Relaxed structures: Ima2 Sr2In2O5(100) on Pbam PbZrO3(001)

2 cells of Sr2In2O5(100) on 1 of PbZrO3(001), with [001] along [100]; the film is strained by +1.1% and −2.6% in the plane and +1.1% along its normal. The learned potential PET-MAD placed the film on the substrate, for up to three pairs of terminations. DFT then relaxed up to 6 Å on each side of the interface, with the rest of the substrate held and the rest of the film rigid, and the same atoms of each slab alone.

The interface (24 In, 132 O, 24 Pb, 24 Sr and 24 Zr atoms), relaxed in r2SCAN+rVV10:
228
Lattice="5.8805 0 0 0 11.8044 0 0 0 64" pbc="T T F"
Pb 0.816 1.592 7.397
Pb 3.758 4.315 7.396
Pb 1.85 7.668 7.739
O 4.185 7.847 7.701
O 1.24 9.854 7.7
Pb 4.792 10.034 7.733
O 4.606 2.264 7.863
O 1.671 3.641 7.862
O 0.28 0.316 9.29
O 3.228 5.578 9.295
O 0.258 6.092 9.531
O 3.192 11.617 9.528
Zr 4.489 7.271 9.666
Zr 1.544 10.436 9.665
Zr 4.364 1.495 9.8
Zr 1.427 4.406 9.8
O 2.529 8.52 9.805
O 5.467 9.186 9.805
O 2.973 2.888 10.307
O 0.034 3.013 10.304
O 4.12 7.146 11.73
O 1.182 10.557 11.729
O 4.71 1.018 11.809
Pb 1.242 1.542 11.787
Pb 4.179 4.365 11.787
O 1.774 4.884 11.81
Pb 1.685 7.46 11.798
Pb 4.629 10.252 11.8
O 0.182 2.816 13.571
O 3.122 3.086 13.571
O 2.759 8.718 13.571
O 5.699 8.989 13.571
Zr 4.36 1.469 13.836
Zr 1.42 4.433 13.836
Zr 4.46 7.371 13.836
Zr 1.52 10.335 13.836
O 2.94 0 14.017
O 0 5.902 14.017
O 0 0 14.224
O 2.94 5.902 14.224
Pb 1.189 1.45 15.882
O 4.562 1.858 15.882
O 1.622 4.045 15.882
Pb 4.129 4.452 15.882
Pb 1.752 7.352 15.882
O 4.259 7.76 15.882
O 1.319 9.947 15.882
Pb 4.692 10.354 15.882
O 0 0 17.54
O 2.94 5.902 17.54
O 2.94 0 17.747
O 0 5.902 17.747
Zr 4.36 1.469 17.927
Zr 1.42 4.433 17.927
Zr 4.46 7.371 17.927
Zr 1.52 10.335 17.927
O 0.182 2.816 18.192
O 3.122 3.086 18.192
O 2.759 8.718 18.192
O 5.699 8.989 18.192
O 4.705 1.11 19.978
Pb 1.231 1.52 19.978
Pb 4.172 4.382 19.978
O 1.764 4.792 19.978
O 4.116 7.013 19.978
Pb 1.709 7.422 19.978
Pb 4.649 10.284 19.978
O 1.176 10.694 19.978
O 0.182 2.816 21.764
O 3.122 3.086 21.764
O 2.759 8.718 21.764
O 5.699 8.989 21.764
Zr 4.36 1.469 22.029
Zr 1.42 4.433 22.029
Zr 4.46 7.371 22.029
Zr 1.52 10.335 22.029
O 2.94 0 22.21
O 0 5.902 22.21
O 0 0 22.417
O 2.94 5.902 22.417
Pb 1.189 1.45 24.075
O 4.562 1.858 24.075
O 1.622 4.045 24.075
Pb 4.129 4.452 24.075
Pb 1.752 7.352 24.075
O 4.259 7.76 24.075
O 1.319 9.947 24.075
Pb 4.692 10.354 24.075
O 0 0 25.732
O 2.94 5.902 25.732
O 5.876 5.891 25.87
O 2.944 11.793 25.87
Zr 1.423 4.444 26.082
Zr 1.516 10.346 26.082
Zr 4.354 1.444 26.166
Zr 4.464 7.346 26.166
O 0.127 2.871 26.416
O 3.076 3.066 26.417
O 2.811 8.772 26.416
O 5.744 8.968 26.419
Pb 1.286 1.585 28.134
Pb 1.646 7.487 28.131
O 4.622 1.054 28.189
Pb 4.282 4.289 28.183
O 1.619 4.84 28.172
O 4.196 6.955 28.189
Pb 4.538 10.191 28.186
O 1.319 10.74 28.172
O 2.937 2.851 29.677
O 5.878 8.755 29.685
O 0.116 2.811 29.78
O 2.819 8.711 29.771
Zr 1.477 4.376 30.054
Zr 1.464 10.277 30.054
Zr 4.387 1.481 30.322
Zr 4.424 7.384 30.322
O 5.781 5.612 30.643
O 3.038 11.511 30.646
O 3.047 5.568 30.72
O 5.771 11.473 30.712
O 4.392 2.522 31.976
In 4.444 4.58 32.035
O 4.396 8.425 31.976
In 4.395 10.484 32.035
O 4.487 5.289 33.868
O 4.261 11.2 33.862
O 1.231 1.574 34.011
O 1.27 7.499 34.008
Sr 4.645 1.874 34.432
Sr 4.65 7.779 34.433
Sr 1.529 5.158 34.555
Sr 1.604 11.051 34.555
O 3.056 3.447 35.886
O 3.075 9.334 35.941
O 0.107 3.542 35.998
O 0.117 9.456 35.959
In 1.547 2.005 36.082
In 1.549 7.911 36.087
In 4.472 4.931 36.243
In 4.482 10.837 36.251
O 3.009 0.506 36.374
O 0.061 6.396 36.442
O 2.999 6.398 36.358
O 0.068 0.489 36.453
Sr 4.573 2.094 37.894
Sr 1.607 4.797 37.914
Sr 4.563 7.995 37.89
Sr 1.615 10.702 37.917
O 1.282 2.413 38.393
O 4.222 4.491 38.392
O 1.282 8.315 38.393
O 4.222 10.393 38.392
O 3.882 1.317 40.189
In 1.786 1.625 40.189
In 4.727 5.28 40.188
O 0.943 5.587 40.188
O 3.882 7.219 40.189
In 1.786 7.527 40.189
In 4.727 11.182 40.188
O 0.943 11.489 40.188
O 1.278 2.413 41.985
O 4.224 4.489 41.983
O 1.278 8.316 41.985
O 4.224 10.391 41.983
Sr 4.557 2.102 42.48
Sr 1.615 4.801 42.479
Sr 4.557 8.004 42.48
Sr 1.615 10.703 42.479
O 0.087 0.468 43.941
O 3.024 0.531 43.939
O 0.087 6.37 43.941
O 3.024 6.433 43.939
In 1.534 1.976 44.196
In 4.474 4.928 44.197
In 1.534 7.878 44.196
In 4.474 10.83 44.197
O 3.025 3.422 44.454
O 0.083 3.48 44.451
O 3.025 9.324 44.454
O 0.083 9.383 44.451
Sr 4.556 1.853 45.913
Sr 1.615 5.051 45.914
Sr 4.556 7.755 45.913
Sr 1.615 10.953 45.914
O 1.282 1.54 46.408
O 4.222 5.364 46.409
O 1.282 7.442 46.408
O 4.222 11.266 46.409
In 1.787 2.329 48.204
O 3.883 2.635 48.204
O 0.942 4.268 48.205
In 4.726 4.576 48.205
In 1.787 8.231 48.204
O 3.883 8.538 48.204
O 0.942 10.17 48.205
In 4.726 10.478 48.205
O 1.284 1.538 49.999
O 4.218 5.364 50.001
O 1.284 7.44 49.999
O 4.218 11.267 50.001
Sr 4.556 1.85 50.495
Sr 1.617 5.053 50.496
Sr 4.556 7.752 50.495
Sr 1.617 10.955 50.496
O 2.994 3.446 51.93
O 0.071 3.465 51.853
O 2.994 9.348 51.93
O 0.071 9.367 51.853
In 4.481 4.893 52.139
In 4.481 10.795 52.139
In 1.54 1.953 52.282
In 1.54 7.855 52.282
O 0.095 0.397 52.457
O 3.048 0.484 52.462
O 0.095 6.299 52.457
O 3.048 6.386 52.462
Sr 1.616 4.725 53.846
Sr 1.616 10.627 53.846
Sr 4.686 2.016 54.124
Sr 4.686 7.918 54.124
O 1.248 2.418 54.311
O 1.248 8.32 54.311
O 4.243 4.422 54.477
O 4.243 10.324 54.477
In 4.479 5.281 56.242
In 4.479 11.183 56.242
O 4.543 1.263 56.536
O 4.543 7.165 56.536

The strained slab of Ima2 Sr2In2O5(100) alone (24 In, 60 O and 24 Sr atoms), relaxed in r2SCAN+rVV10:
108
Lattice="5.8805 0 0 0 11.8044 0 0 0 38.4" pbc="T T F"
O 3.813 7.677 7.316
O 2.534 3.987 7.642
In 3.264 5.781 7.814
In 2.26 8.637 8.148
O 0.586 9.624 8.171
Sr 3.774 2.59 9.192
O 1.72 6.877 9.188
O 4.632 5.287 9.294
O 1.54 1.745 9.374
Sr 5.171 7.823 9.418
Sr 0.996 4.417 9.489
Sr 1.323 11.219 9.763
O 3.122 9.338 10.285
O 5.563 3.217 11.203
O 2.731 3.606 11.225
In 1.707 7.721 11.339
O 0.176 9.277 11.277
In 1.366 1.93 11.465
In 4.397 4.975 11.463
In 4.383 10.662 11.518
O 2.885 0.313 11.673
O 5.874 0.275 11.722
O 0.218 6.249 11.678
O 3.204 6.581 12.045
Sr 4.394 2.009 13.021
Sr 1.624 4.773 13.146
Sr 1.494 10.626 13.189
Sr 4.798 7.854 13.257
O 1.291 2.314 13.642
O 4.231 4.392 13.641
O 1.291 8.216 13.642
O 4.231 10.295 13.641
O 3.891 1.218 15.438
In 1.795 1.526 15.438
In 4.736 5.181 15.437
O 0.952 5.488 15.437
O 3.891 7.12 15.438
In 1.795 7.428 15.438
In 4.736 11.083 15.437
O 0.952 11.39 15.437
O 1.287 2.314 17.234
O 4.233 4.39 17.232
O 1.287 8.217 17.234
O 4.233 10.292 17.232
Sr 4.566 2.003 17.729
Sr 1.624 4.702 17.728
Sr 4.566 7.905 17.729
Sr 1.624 10.604 17.728
O 0.096 0.369 19.19
O 3.033 0.432 19.188
O 0.096 6.272 19.19
O 3.033 6.334 19.188
In 1.543 1.877 19.445
In 4.483 4.829 19.446
In 1.543 7.779 19.445
In 4.483 10.731 19.446
O 3.034 3.323 19.703
O 0.092 3.381 19.7
O 3.034 9.225 19.703
O 0.092 9.284 19.7
Sr 4.565 1.754 21.162
Sr 1.624 4.952 21.163
Sr 4.565 7.656 21.162
Sr 1.624 10.854 21.163
O 1.29 1.441 21.657
O 4.231 5.265 21.658
O 1.29 7.344 21.657
O 4.231 11.167 21.658
In 1.796 2.23 23.453
O 3.892 2.537 23.453
O 0.951 4.169 23.454
In 4.735 4.477 23.454
In 1.796 8.132 23.453
O 3.892 8.439 23.453
O 0.951 10.071 23.454
In 4.735 10.379 23.454
O 1.293 1.439 25.248
O 4.227 5.266 25.25
O 1.293 7.341 25.248
O 4.227 11.168 25.25
Sr 4.564 1.751 25.744
Sr 1.626 4.954 25.745
Sr 4.564 7.653 25.744
Sr 1.626 10.856 25.745
O 0.08 3.366 27.102
O 0.08 9.268 27.102
O 3.003 3.347 27.179
O 3.003 9.249 27.179
In 4.49 4.794 27.388
In 4.49 10.696 27.388
In 1.549 1.854 27.531
In 1.549 7.756 27.531
O 0.104 0.298 27.706
O 3.057 0.385 27.711
O 0.104 6.2 27.706
O 3.057 6.287 27.711
Sr 1.625 4.626 29.095
Sr 1.625 10.528 29.095
Sr 4.695 1.917 29.373
Sr 4.695 7.82 29.373
O 1.257 2.319 29.56
O 1.257 8.221 29.56
O 4.252 4.323 29.726
O 4.252 10.225 29.726
In 4.487 5.182 31.491
In 4.487 11.084 31.491
O 4.551 1.164 31.785
O 4.551 7.066 31.785

The interface (24 In, 132 O, 24 Pb, 24 Sr and 24 Zr atoms), relaxed in r2SCAN+rVV10:
228
Lattice="5.8805 0 0 0 11.8044 0 0 0 64" pbc="T T F"
Pb 1.123 1.361 7.504
Pb 4.069 4.543 7.512
Pb 1.805 7.257 7.52
Pb 4.75 10.448 7.519
O 4.814 0.945 7.643
O 1.878 4.953 7.644
O 3.997 6.843 7.645
O 1.06 10.867 7.645
O 0.334 2.697 9.325
O 3.272 3.201 9.323
O 2.614 8.608 9.324
O 5.556 9.095 9.319
Zr 4.384 1.483 9.61
Zr 1.443 4.419 9.61
Zr 4.435 7.383 9.609
Zr 1.496 10.324 9.61
O 5.875 5.896 9.678
O 2.944 11.802 9.68
O 2.935 5.903 10.148
O 5.878 11.8 10.149
Pb 1.174 1.439 11.684
O 4.551 1.85 11.672
O 1.608 4.05 11.672
Pb 4.113 4.468 11.685
Pb 1.763 7.347 11.687
O 4.275 7.749 11.672
O 1.337 9.956 11.672
Pb 4.701 10.369 11.687
O 0 0 13.336
O 2.94 5.902 13.336
O 2.94 0 13.543
O 0 5.902 13.543
Zr 4.36 1.469 13.724
Zr 1.42 4.433 13.724
Zr 4.46 7.371 13.724
Zr 1.52 10.335 13.724
O 0.182 2.816 13.989
O 3.122 3.086 13.989
O 2.759 8.718 13.989
O 5.699 8.989 13.989
O 4.705 1.11 15.775
Pb 1.231 1.52 15.775
Pb 4.172 4.382 15.775
O 1.764 4.792 15.775
O 4.116 7.013 15.775
Pb 1.709 7.422 15.775
Pb 4.649 10.284 15.775
O 1.176 10.694 15.775
O 0.182 2.816 17.561
O 3.122 3.086 17.561
O 2.759 8.718 17.561
O 5.699 8.989 17.561
Zr 4.36 1.469 17.826
Zr 1.42 4.433 17.826
Zr 4.46 7.371 17.826
Zr 1.52 10.335 17.826
O 2.94 0 18.007
O 0 5.902 18.007
O 0 0 18.214
O 2.94 5.902 18.214
Pb 1.189 1.45 19.872
O 4.562 1.858 19.872
O 1.622 4.045 19.872
Pb 4.129 4.452 19.872
Pb 1.752 7.352 19.872
O 4.259 7.76 19.872
O 1.319 9.947 19.872
Pb 4.692 10.354 19.872
O 0 0 21.529
O 2.94 5.902 21.529
O 2.94 0 21.736
O 0 5.902 21.736
Zr 4.36 1.469 21.917
Zr 1.42 4.433 21.917
Zr 4.46 7.371 21.917
Zr 1.52 10.335 21.917
O 0.182 2.816 22.182
O 3.122 3.086 22.182
O 2.759 8.718 22.182
O 5.699 8.989 22.182
O 4.705 1.11 23.968
Pb 1.231 1.52 23.968
Pb 4.172 4.382 23.968
O 1.764 4.792 23.968
O 4.116 7.013 23.968
Pb 1.709 7.422 23.968
Pb 4.649 10.284 23.968
O 1.176 10.694 23.968
O 0.141 2.839 25.733
O 3.084 3.049 25.697
O 2.797 8.743 25.733
O 5.734 8.949 25.697
Zr 4.38 1.482 25.982
Zr 4.437 7.383 25.982
Zr 1.444 4.391 26.07
Zr 1.492 10.293 26.071
O 2.9 0.035 26.264
O 0.034 5.935 26.262
O 5.852 0.002 26.421
O 2.962 5.907 26.422
Pb 4.248 4.545 28.026
Pb 4.561 10.448 28.023
Pb 1.418 1.318 28.078
O 4.401 1.893 28.067
O 1.589 3.992 28.087
Pb 1.518 7.221 28.078
O 4.411 7.797 28.067
O 1.345 9.893 28.087
O 2.993 5.79 29.633
O 5.818 5.773 29.587
O 2.991 11.676 29.596
O 5.815 11.69 29.625
Zr 4.382 1.422 29.944
Zr 4.434 7.325 29.944
Zr 1.418 4.423 30.212
Zr 1.507 10.325 30.213
O 0.092 2.642 30.562
O 2.825 2.631 30.592
O 0.109 8.53 30.598
O 2.84 8.546 30.559
In 1.458 1.628 31.929
O 1.441 5.469 31.866
In 1.495 7.527 31.929
O 1.459 11.373 31.866
O 1.354 2.333 33.763
O 1.496 8.23 33.766
O 4.169 4.512 33.907
O 4.193 10.43 33.906
Sr 1.693 4.815 34.323
Sr 1.696 10.719 34.323
Sr 4.518 2.184 34.451
Sr 4.473 8.093 34.45
O 0.105 0.488 35.826
O 0.095 6.398 35.791
O 3.032 0.572 35.861
O 3.027 6.467 35.885
In 4.48 4.942 35.978
In 4.481 10.847 35.981
In 1.532 1.971 36.142
In 1.526 7.87 36.137
O 3.014 3.413 36.349
O 0.073 3.457 36.268
O 3.01 9.318 36.343
O 0.068 9.353 36.257
Sr 4.55 1.834 37.81
Sr 1.629 5.03 37.786
Sr 4.546 7.735 37.808
Sr 1.623 10.932 37.783
O 1.275 1.526 38.286
O 4.215 5.35 38.287
O 1.275 7.428 38.286
O 4.215 11.252 38.287
In 1.78 2.315 40.083
O 3.877 2.622 40.083
O 0.935 4.254 40.083
In 4.72 4.562 40.084
In 1.78 8.217 40.083
O 3.877 8.524 40.083
O 0.935 10.156 40.083
In 4.72 10.464 40.084
O 1.277 1.524 41.878
O 4.212 5.35 41.879
O 1.277 7.426 41.878
O 4.212 11.253 41.879
Sr 4.549 1.836 42.373
Sr 1.61 5.039 42.374
Sr 4.549 7.738 42.373
Sr 1.61 10.941 42.374
O 3.021 3.405 43.835
O 0.077 3.468 43.834
O 3.021 9.308 43.835
O 0.077 9.37 43.834
In 1.527 1.963 44.091
In 4.468 4.913 44.09
In 1.527 7.865 44.091
In 4.468 10.816 44.09
O 0.078 0.457 44.349
O 3.016 0.515 44.345
O 0.078 6.359 44.349
O 3.016 6.417 44.345
Sr 4.549 2.086 45.809
Sr 1.609 4.79 45.807
Sr 4.549 7.988 45.809
Sr 1.609 10.692 45.807
O 1.275 2.399 46.303
O 4.215 4.477 46.302
O 1.275 8.301 46.303
O 4.215 10.38 46.302
O 3.875 1.303 48.099
In 1.779 1.611 48.1
In 4.721 5.266 48.099
O 0.936 5.573 48.099
O 3.875 7.205 48.099
In 1.779 7.513 48.1
In 4.721 11.168 48.099
O 0.936 11.475 48.099
O 1.271 2.399 49.895
O 4.217 4.475 49.894
O 1.271 8.302 49.895
O 4.217 10.377 49.894
Sr 4.55 2.088 50.39
Sr 1.609 4.787 50.389
Sr 4.55 7.99 50.39
Sr 1.609 10.69 50.389
O 3.005 0.5 51.748
O 3.005 6.402 51.748
O 0.048 0.481 51.824
O 0.048 6.383 51.824
In 1.534 1.928 52.034
In 1.534 7.83 52.034
In 4.474 4.89 52.177
In 4.474 10.792 52.177
O 3.029 3.334 52.351
O 0.101 3.421 52.357
O 3.029 9.236 52.351
O 0.101 9.323 52.357
Sr 4.55 1.759 53.74
Sr 4.55 7.662 53.74
Sr 1.739 4.953 54.019
Sr 1.739 10.856 54.019
O 4.181 5.355 54.205
O 4.181 11.257 54.205
O 1.296 1.457 54.372
O 1.296 7.359 54.372
In 1.532 2.316 56.136
In 1.532 8.218 56.136
O 1.596 4.2 56.43
O 1.596 10.102 56.43

The interface (24 In, 132 O, 24 Pb, 24 Sr and 24 Zr atoms), relaxed in r2SCAN+rVV10:
228
Lattice="5.8805 0 0 0 11.8044 0 0 0 64" pbc="T T F"
O 0.055 2.835 7.638
O 2.994 3.064 7.64
O 2.888 8.742 7.636
O 5.832 8.959 7.626
O 2.938 0.002 7.913
Zr 4.312 1.585 7.94
Zr 1.372 4.317 7.942
O 5.872 5.895 7.918
Zr 4.505 7.492 7.94
Zr 1.564 10.216 7.943
O 2.937 5.903 8.223
O 0.001 11.802 8.223
Pb 1.255 1.322 9.739
Pb 4.201 4.589 9.735
Pb 1.68 7.224 9.747
Pb 4.617 10.495 9.754
O 4.401 1.775 9.88
O 1.453 4.12 9.881
O 4.426 7.681 9.881
O 1.484 10.019 9.882
O 0.002 0 11.477
O 2.937 5.905 11.474
O 5.878 5.901 11.816
O 2.945 11.802 11.813
Zr 4.368 1.481 11.957
Zr 1.427 4.426 11.955
Zr 4.452 7.381 11.956
Zr 1.513 10.328 11.956
O 0.182 2.816 12.213
O 3.122 3.086 12.213
O 2.759 8.718 12.213
O 5.699 8.989 12.213
O 4.705 1.11 13.999
Pb 1.231 1.52 13.999
Pb 4.172 4.382 13.999
O 1.764 4.792 13.999
O 4.116 7.013 13.999
Pb 1.709 7.422 13.999
Pb 4.649 10.284 13.999
O 1.176 10.694 13.999
O 0.182 2.816 15.785
O 3.122 3.086 15.785
O 2.759 8.718 15.785
O 5.699 8.989 15.785
Zr 4.36 1.469 16.05
Zr 1.42 4.433 16.05
Zr 4.46 7.371 16.05
Zr 1.52 10.335 16.05
O 2.94 0 16.231
O 0 5.902 16.231
O 0 0 16.438
O 2.94 5.902 16.438
Pb 1.189 1.45 18.096
O 4.562 1.858 18.096
O 1.622 4.045 18.096
Pb 4.129 4.452 18.096
Pb 1.752 7.352 18.096
O 4.259 7.76 18.096
O 1.319 9.947 18.096
Pb 4.692 10.354 18.096
O 0 0 19.753
O 2.94 5.902 19.753
O 2.94 0 19.96
O 0 5.902 19.96
Zr 4.36 1.469 20.141
Zr 1.42 4.433 20.141
Zr 4.46 7.371 20.141
Zr 1.52 10.335 20.141
O 0.182 2.816 20.406
O 3.122 3.086 20.406
O 2.759 8.718 20.406
O 5.699 8.989 20.406
O 4.705 1.11 22.192
Pb 1.231 1.52 22.192
Pb 4.172 4.382 22.192
O 1.764 4.792 22.192
O 4.116 7.013 22.192
Pb 1.709 7.422 22.192
Pb 4.649 10.284 22.192
O 1.176 10.694 22.192
O 0.182 2.816 23.978
O 3.122 3.086 23.978
O 2.759 8.718 23.978
O 5.699 8.989 23.978
Zr 4.36 1.469 24.243
Zr 1.42 4.433 24.243
Zr 4.46 7.371 24.243
Zr 1.52 10.335 24.243
O 2.94 0 24.424
O 0 5.902 24.424
O 0 0 24.631
O 2.94 5.902 24.631
Pb 4.157 4.489 26.196
Pb 1.212 1.35 26.267
O 4.555 1.832 26.349
O 1.618 4.004 26.269
Pb 1.746 7.541 26.294
O 4.208 7.72 26.278
O 1.47 9.98 26.284
Pb 4.536 10.395 26.356
O 0.036 6.003 27.839
O 0.074 0.048 27.893
O 3.115 5.671 28.119
Zr 1.308 4.548 28.196
O 3.091 11.645 28.151
Zr 4.437 7.412 28.349
Zr 4.365 1.449 28.415
O 5.606 9.081 28.419
Zr 1.374 10.283 28.387
O 2.739 8.655 28.52
O 2.87 2.852 28.698
O 5.783 3.079 28.807
Pb 3.863 4.453 30.085
Pb 3.934 10.423 30.154
O 1.524 4.853 30.305
O 4.743 6.825 30.353
O 1.56 10.706 30.427
O 4.896 0.853 30.462
Pb 0.935 2.63 30.83
In 0.316 5.939 31.771
In 0.293 11.495 31.847
Pb 3.346 7.897 31.937
O 5.707 3.976 32.316
O 4.782 10.134 32.552
O 1.826 6.599 33.005
O 4.797 6.861 33.133
O 0.96 0.241 33.695
Sr 3.515 4.835 33.821
O 3.655 2.322 33.94
Sr 0.346 8.593 34.113
Sr 3.457 11.69 34.144
Sr 0.384 2.592 34.268
O 1.999 9.838 35.549
O 1.95 4.037 35.719
O 4.897 10.145 35.717
O 4.957 4.278 35.772
In 0.662 11.487 35.946
In 3.548 2.586 36.024
In 0.648 5.643 36.096
In 3.559 8.534 36.114
O 5.247 7.316 36.197
O 5.207 1.281 36.293
O 2.235 0.968 36.388
O 2.22 6.969 36.365
Sr 0.774 2.738 37.724
Sr 3.702 5.461 37.659
Sr 0.774 8.69 37.728
Sr 3.783 11.417 37.741
O 3.351 3.086 38.209
O 0.41 5.165 38.208
O 3.351 8.989 38.209
O 0.41 11.067 38.208
In 0.916 0.051 40.004
O 3.012 0.358 40.004
O 0.071 1.991 40.005
In 3.855 2.298 40.005
In 0.916 5.954 40.004
O 3.012 6.26 40.004
O 0.071 7.893 40.005
In 3.855 8.2 40.005
O 3.347 3.087 41.801
O 0.413 5.163 41.8
O 3.347 8.989 41.801
O 0.413 11.065 41.8
Sr 0.746 2.776 42.296
Sr 3.684 5.475 42.295
Sr 0.746 8.678 42.296
Sr 3.684 11.377 42.295
O 2.156 1.142 43.757
O 5.093 1.205 43.755
O 2.156 7.044 43.757
O 5.093 7.107 43.755
In 3.603 2.65 44.012
In 0.662 5.601 44.013
In 3.603 8.552 44.012
In 0.662 11.504 44.013
O 5.094 4.096 44.27
O 2.152 4.154 44.267
O 5.094 9.998 44.27
O 2.152 10.056 44.267
Sr 0.745 2.527 45.729
Sr 3.684 5.725 45.73
Sr 0.745 8.429 45.729
Sr 3.684 11.627 45.73
O 0.411 0.135 46.225
O 3.35 2.214 46.224
O 0.411 6.037 46.225
O 3.35 8.116 46.224
In 3.856 3.002 48.02
O 0.072 3.309 48.02
O 3.011 4.942 48.021
In 0.915 5.249 48.021
In 3.856 8.905 48.02
O 0.072 9.211 48.02
O 3.011 10.844 48.021
In 0.915 11.152 48.021
O 0.407 0.136 49.817
O 3.353 2.212 49.815
O 0.407 6.038 49.817
O 3.353 8.114 49.815
Sr 0.744 2.524 50.311
Sr 3.686 5.727 50.312
Sr 0.744 8.426 50.311
Sr 3.686 11.629 50.312
O 2.14 4.139 51.67
O 5.063 4.119 51.746
O 2.14 10.041 51.67
O 5.063 10.022 51.746
In 0.67 5.567 51.955
In 0.67 11.469 51.955
In 3.609 2.627 52.098
In 3.609 8.529 52.098
O 2.164 1.071 52.273
O 5.117 1.158 52.278
O 2.164 6.973 52.273
O 5.117 7.06 52.278
Sr 3.685 5.398 53.662
Sr 3.685 11.3 53.662
Sr 0.875 2.69 53.941
Sr 0.875 8.592 53.941
O 3.317 3.092 54.127
O 3.317 8.994 54.127
O 0.431 5.096 54.293
O 0.431 10.998 54.293
In 0.667 0.052 56.058
In 0.667 5.954 56.058
O 0.731 1.937 56.352
O 0.731 7.839 56.352
